Relaxed surfaces of ScNBeO (P3m1)

Miller indices refer to the conventional cell with roughly a = 3.1 Å, c = 4.7 Å. A slab's termination, or an adsorbate's site, needn't be the most stable one. Unless it was free, the lattice is the bulk crystal's, which may come from another functional.

A (01-11) slab (7 Be, 7 N, 7 O and 7 Sc atoms), relaxed in r2SCAN with the first 12 atoms held:
28
Lattice="3.0566 0 0 -1.5283 5.4375 0 0 0 29.5411" pbc="T T F"
O 1.528 1.156 12.074
Sc 0 2.566 12.299
N 1.528 4.14 12.432
Be 0 5.216 12.842
O 0 2.444 14.387
Sc 1.528 3.854 14.611
N 0 5.428 14.744
Be 0 1.067 15.154
O 1.528 3.733 16.699
Sc 0 5.143 16.923
N 0 1.28 17.056
Be 1.528 2.356 17.467
O 0 3.91 7.216
Be 0 2.383 7.516
Sc 1.528 5.174 7.618
N 1.528 1.442 7.671
O 1.528 5.305 9.672
Sc 1.528 1.37 9.858
N 0 2.888 10.24
Be 1.528 3.943 10.505
O 0 5.038 19.067
Sc 0 1.004 19.194
N 1.528 2.575 19.427
Be 0 3.629 19.759
O 0 0.886 21.484
Sc 1.528 2.331 21.531
N 0 3.885 21.615
Be 1.528 4.796 21.686

A (11-20) slab (7 Be, 7 N, 7 O and 7 Sc atoms), relaxed in r2SCAN:
28
Lattice="4.7496 0 0 0 5.2942 0 0 0 24.0698" pbc="T T F"
O 3.539 1.562 7.391
Sc 0.025 5.169 7.448
N 1.328 3.491 7.656
Be 2.114 2.001 7.782
N 1.227 0.834 8.836
Sc 4.647 2.562 8.825
Be 2.028 4.382 8.945
O 3.645 4.409 8.927
Sc 0.013 0.002 10.485
O 3.596 1.773 10.507
N 1.325 3.555 10.558
Be 2.056 1.938 10.69
N 1.306 0.959 12.035
Sc 4.701 2.685 12.035
Be 2.041 4.416 12.035
O 3.629 4.463 12.035
Be 2.056 1.938 13.38
N 1.325 3.555 13.512
Sc 0.013 0.002 13.585
O 3.596 1.773 13.563
Be 2.028 4.382 15.125
O 3.645 4.409 15.143
N 1.227 0.834 15.234
Sc 4.647 2.562 15.245
Be 2.114 2.001 16.288
N 1.328 3.491 16.414
Sc 0.025 5.169 16.621
O 3.539 1.562 16.679

A (01-12) slab (7 Be, 7 N, 7 O and 7 Sc atoms), relaxed in r2SCAN with the first 12 atoms held:
28
Lattice="3.0566 0 0 0 7.1125 0 0 0 26.1384" pbc="T T F"
N 1.528 5.464 10.985
Be 0 6.615 11.024
Sc 0 3.932 11.372
O 1.528 2.526 11.618
N 0 0.321 12.753
Be 1.528 1.472 12.791
Sc 1.528 5.902 13.139
O 0 4.496 13.385
N 1.528 2.292 14.521
Be 0 3.443 14.559
Sc 0 0.76 14.907
O 1.528 6.466 15.153
N 1.528 1.597 7.546
Be 0 2.484 7.724
Sc 0 7.009 7.82
O 1.528 5.714 7.997
Be 1.528 4.595 9.128
N 0 3.463 9.162
Sc 1.528 1.896 9.679
O 0 0.493 9.791
N 0 4.237 16.293
Be 1.528 5.356 16.311
Sc 1.528 2.71 16.797
O 0 1.287 16.929
Be 0 7.08 17.727
N 1.528 6.232 17.93
Sc 0 4.708 18.441
O 1.528 3.435 18.679

A (01-13) slab (8 Be, 8 N, 8 O and 8 Sc atoms), relaxed in r2SCAN with the first 12 atoms held:
32
Lattice="3.0566 0 0 -1.5283 9.2532 0 0 0 25.7752" pbc="T T F"
Sc 0 4.537 11.021
Be 0 0.122 11.526
O 1.528 3.203 11.532
N 0 8.238 11.708
Sc 1.528 6.808 12.38
Be 1.528 2.394 12.885
O 0 5.475 12.89
N 0 1.257 13.067
Sc 0 9.08 13.739
Be 0 4.666 14.244
O 1.528 7.747 14.249
N 1.528 3.529 14.426
N 1.528 1.574 7.724
Be 0 2.459 7.743
Sc 1.528 9.17 8.252
O 0 7.947 8.679
N 0 3.749 8.891
Be 1.528 4.69 8.987
Sc 1.528 2.135 9.818
Be 0 7.083 10.034
O 0 0.837 10.085
N 1.528 5.907 10.183
Sc 0 2.157 15.221
O 1.528 0.733 15.555
Be 1.528 6.841 15.619
N 0 5.816 15.773
Be 0 8.869 16.633
Sc 1.528 4.34 16.697
O 0 3.067 16.932
N 1.528 8.091 16.987
Sc 0 6.699 17.811
O 1.528 5.531 18.322
